Relaxed point defects in Li4Be3V3O12Cl (P-43n)

Each is one defect in a periodic cell, named by the atoms that it adds and removes. Nearby atoms may have rearranged, and its site needn't be the most stable one. Unless it was free, the lattice is the bulk crystal's, which may come from another functional.

One O vacancy (Be12Cl4Li16O47V12), relaxed in r2SCAN+U:
91
Lattice="-8.304 -8.304 0 0 8.304 8.304 -8.304 0 -8.304" pbc="T T T"
Li -15.209 -6.856 -7.1
Li -9.7 -1.458 -6.896
O -9.447 -1.154 -4.956
Cl -12.42 -4.18 -4.18
V -8.299 -2.129 -4.16
Be -10.351 -0.046 -4.14
Be -6.217 -0.07 -4.042
V -8.315 2.057 -4.05
O -7.158 -1.122 -3.352
O -9.425 0.969 -3.317
O -11.298 -0.852 -3.068
O -5.32 0.773 -3.056
O -9.096 -3.097 -3.003
O -7.419 3.038 -2.963
Li -11.032 -2.775 -2.722
Li -5.537 2.721 -2.74
Be -8.284 -4.184 -2.097
V -12.442 -0.044 -2.094
V -4.128 -0.017 -2.091
Be -8.246 4.109 -2.097
Li -9.708 -6.891 -1.457
Li -15.163 -1.463 -1.462
Li -6.885 -1.422 -1.405
Li -9.697 1.37 -1.424
O -9.38 -4.959 -1.175
O -7.162 -3.369 -1.231
O -9.372 3.338 -1.183
O -7.181 4.925 -1.156
O -13.232 -1.199 -1.108
O -4.909 -1.179 -1.121
O -11.643 1.123 -1.131
O -3.34 1.152 -1.131
O -11.321 -2.99 -0.756
O -5.223 2.97 -0.792
V -6.161 -4.144 -0.081
Be -12.415 2.074 -0.059
V -10.353 -4.182 0.001
Be -12.457 -2.099 0.008
Be -4.1 -2.085 -0.022
Cl -8.3 -0.05 0.037
Be -4.127 2.053 -0.008
V -10.338 4.134 -0.026
V -6.208 4.124 -0.004
O -5.214 -2.987 0.746
O -11.317 2.964 0.749
O -3.014 2.944 0.773
O -5.25 5.295 0.79
O -7.121 -4.945 1.069
O -11.726 -1.181 1.146
O -3.324 -1.182 1.087
O -4.904 1.14 1.093
O -13.238 1.199 1.052
O -9.385 -3.429 1.186
O -7.174 3.326 1.159
O -9.374 4.908 1.156
Li -9.753 -1.478 1.427
Li -6.85 1.386 1.412
Be -8.24 -4.251 2.04
V -12.506 0.031 2.061
V -4.118 -0.026 2.067
Be -8.276 4.112 2.061
Li -5.557 -2.765 2.697
Li -11.011 2.718 2.7
Li -2.586 2.657 2.688
Li -5.576 5.591 2.704
O -0.597 2.81 2.815
O -7.502 -3.115 2.962
O -5.296 -0.819 3.019
O -11.322 0.768 3.042
O -9.069 3.007 2.962
O -7.494 5.212 2.984
O -5.488 7.644 2.985
O -2.955 0.745 3.051
O -9.468 -1.147 3.347
O -7.116 1.068 3.351
V -8.284 -2.125 4.116
Be -10.372 -0.037 4.122
Be -6.206 -0.043 4.128
V -8.287 2.036 4.132
Cl -4.101 4.151 4.086
O -7.113 -1.156 4.9
O -9.466 1.068 4.907
O -5.306 0.743 5.241
O -2.985 7.488 5.226
O -7.505 3.004 5.304
O -0.75 5.213 5.292
Li -5.536 2.703 5.503
Li -2.693 5.537 5.548
O -5.187 2.994 7.434
O -2.996 5.314 7.494
Cl -8.29 -0.034 8.255
